Relaxed structures: I41/a BaMoO4(112) on Fd-3m Si(100)

1 cell of BaMoO4(112) on 4 of Si(100), with [1-10] along [011]; the film is strained by +3.1% and −2.8% in the plane and +0.2% along its normal. The learned potential PET-MAD placed the film on the substrate, for up to three pairs of terminations. DFT then relaxed up to 6 Å on each side of the interface, with the rest of the substrate held and the rest of the film rigid, and the same atoms of each slab alone.

The interface (12 Ba, 8 H, 12 Mo, 48 O and 68 Si atoms), relaxed in r2SCAN+rVV10:
148
Lattice="7.6806 0 0 0 7.6806 0 0 0 57.6" pbc="T T F"
H 1.923 1.66 6.592
H 5.763 1.66 6.592
H 1.923 5.5 6.592
H 5.763 5.5 6.592
H 1.915 3.691 7.742
H 5.755 3.691 7.742
H 1.915 7.531 7.742
H 5.755 7.531 7.742
Si 1.92 2.223 7.966
Si 5.76 2.223 7.966
Si 1.92 6.063 7.966
Si 5.76 6.063 7.966
Si 3.839 1.895 9.257
Si 7.679 1.895 9.257
Si 3.839 5.736 9.257
Si 7.679 5.736 9.257
Si 0 3.818 10.614
Si 3.841 3.818 10.614
Si 0 7.658 10.614
Si 3.841 7.658 10.614
Si 1.92 0.002 11.97
Si 5.76 0.002 11.97
Si 1.92 3.842 11.97
Si 5.76 3.842 11.97
Si 1.92 1.92 13.324
Si 5.76 1.92 13.324
Si 1.92 5.76 13.324
Si 5.76 5.76 13.324
Si 0 1.92 14.682
Si 3.84 1.92 14.682
Si 0 5.76 14.682
Si 3.84 5.76 14.682
Si 0 0 16.04
Si 3.84 0 16.04
Si 0 3.84 16.04
Si 3.84 3.84 16.04
Si 1.92 0 17.398
Si 5.76 0 17.398
Si 1.92 3.84 17.398
Si 5.76 3.84 17.398
Si 1.92 1.92 18.755
Si 5.76 1.92 18.755
Si 1.92 5.76 18.755
Si 5.76 5.76 18.755
Si 0 1.92 20.113
Si 3.84 1.92 20.113
Si 0 5.76 20.113
Si 3.84 5.76 20.113
Si 0 0 21.471
Si 3.84 0 21.471
Si 0 3.84 21.471
Si 3.84 3.84 21.471
Si 1.92 0 22.829
Si 5.76 0 22.829
Si 1.92 3.84 22.829
Si 5.76 3.84 22.829
Si 1.92 1.92 24.186
Si 5.76 1.92 24.186
Si 1.92 5.76 24.186
Si 5.76 5.76 24.186
Si 3.828 1.929 25.489
Si 3.84 5.754 25.494
Si 0.004 1.929 25.62
Si 7.672 5.764 25.622
Si 3.874 0.003 26.792
Si 3.833 3.839 26.826
Si 7.639 0.009 27.031
Si 7.647 3.847 27.044
Si 2.017 7.646 28.231
Si 5.634 0.068 28.335
Si 1.99 3.856 28.328
Si 5.629 3.867 28.312
Si 2.721 1.876 29.386
Si 2.806 5.779 29.468
Si 5.221 5.804 29.601
Si 5.088 1.993 29.673
O 2.086 1.622 30.975
O 2.215 5.825 31.134
O 0.403 3.735 32.033
Mo 1.006 5.301 32.429
Ba 6.866 1.364 32.465
Mo 3.005 1.383 32.565
O 7.315 6.39 32.62
O 4.288 0.185 32.689
Ba 4.799 5.232 32.714
O 3.576 2.896 33.261
O 1.637 0.823 33.531
O 1.876 5.257 33.977
O 6.365 3.583 34.241
O 6.267 0.378 35.016
O 4.488 5.837 35.355
O 3.502 0.824 35.869
Mo 6.883 3.464 35.921
Ba 3.029 3.554 35.922
Ba 1.07 7.339 35.889
O 0.603 2.385 36.017
Mo 4.913 7.438 35.973
O 7.372 5.051 36.551
O 5.515 2.837 36.846
O 2.552 5.751 37.567
O 5.409 7.323 37.671
O 2.455 2.562 38.394
O 0.742 0.277 38.635
O 7.358 2.91 39.175
Mo 1.106 1.875 39.311
Ba 4.911 1.852 39.309
Mo 3.024 5.684 39.28
Ba 6.899 5.71 39.284
O 4.456 4.656 39.419
O 3.383 7.285 39.952
O 1.675 5 40.201
O 6.393 0.232 40.922
O 1.569 1.804 41.025
O 6.295 4.724 41.749
O 4.582 2.439 41.989
O 3.517 5.072 42.53
Ba 3.058 0.192 42.639
Mo 6.864 0.166 42.635
Ba 1.071 4.014 42.664
Mo 4.946 4.037 42.666
O 0.616 6.818 42.774
O 7.223 1.766 43.307
O 5.515 7.162 43.556
O 2.552 2.394 44.277
O 5.409 3.966 44.38
O 2.455 6.886 45.104
O 0.742 4.601 45.344
O 4.425 1.168 46.043
Mo 3.056 2.275 45.971
Ba 6.877 2.368 46.015
Mo 1.143 6.179 46.046
O 7.414 7.258 46.038
Ba 4.957 6.158 46.089
O 3.593 3.81 46.688
O 1.692 1.695 46.938
O 6.586 4.58 47.705
O 1.754 6.043 47.699
O 6.224 1.269 48.373
O 4.418 6.692 48.816
Ba 0.971 0.58 49.306
Ba 3.183 4.297 49.309
Mo 4.957 0.6 49.444
Mo 7.063 4.425 49.422
O 3.49 1.635 49.585
O 0.694 3.214 49.578
O 0.089 5.908 50.043
O 5.622 3.986 50.315
O 5.735 0.382 50.953

The strained slab of I41/a BaMoO4(112) alone (12 Ba, 12 Mo and 48 O atoms), relaxed in r2SCAN+rVV10:
72
Lattice="7.6806 0 0 0 7.6806 0 0 0 33.6" pbc="T T F"
O 2.219 1.679 6.819
O 2.291 5.798 7.484
O 0.169 3.849 7.743
O 7.231 6.554 8.228
O 4.416 0.436 8.251
Mo 2.953 1.484 8.352
Mo 0.857 5.336 8.376
Ba 6.929 1.507 8.476
Ba 4.736 5.468 8.467
O 3.494 3.08 8.96
O 1.664 0.844 9.417
O 6.186 3.737 10.088
O 1.335 5.175 10.091
O 6.231 0.397 10.844
O 4.334 5.951 11.086
O 3.496 0.922 11.709
Ba 2.958 3.61 11.689
Mo 6.781 3.592 11.748
O 0.501 2.505 11.774
Ba 1.037 7.404 11.769
Mo 4.861 7.492 11.8
O 7.194 5.167 12.454
O 5.456 2.883 12.673
O 2.493 5.796 13.395
O 5.35 7.367 13.498
O 2.396 2.607 14.221
O 0.682 0.322 14.462
O 7.298 2.954 15.003
Mo 1.046 1.92 15.139
Ba 4.851 1.897 15.136
Mo 2.964 5.729 15.107
Ba 6.839 5.755 15.112
O 4.396 4.701 15.246
O 3.324 7.33 15.78
O 1.616 5.045 16.028
O 6.333 0.277 16.75
O 1.51 1.849 16.853
O 6.236 4.769 17.576
O 4.522 2.484 17.817
O 3.458 5.117 18.358
Ba 2.999 0.237 18.466
Mo 6.804 0.211 18.462
Ba 1.011 4.059 18.491
Mo 4.886 4.082 18.493
O 0.556 6.863 18.601
O 7.164 1.811 19.134
O 5.456 7.207 19.383
O 2.493 2.439 20.104
O 5.35 4.011 20.207
O 2.396 6.931 20.931
O 0.682 4.646 21.172
Mo 2.997 2.32 21.799
Ba 6.817 2.413 21.842
O 4.365 1.213 21.87
Mo 1.083 6.224 21.873
Ba 4.897 6.203 21.916
O 7.355 7.303 21.865
O 3.534 3.855 22.515
O 1.633 1.74 22.766
O 6.526 4.625 23.532
O 1.694 6.088 23.526
O 6.165 1.314 24.2
O 4.358 6.737 24.643
Ba 0.911 0.625 25.134
Ba 3.123 4.342 25.136
Mo 7.003 4.47 25.249
Mo 4.897 0.645 25.271
O 3.43 1.68 25.413
O 0.635 3.259 25.406
O 0.029 5.953 25.871
O 5.562 4.031 26.143
O 5.676 0.427 26.78
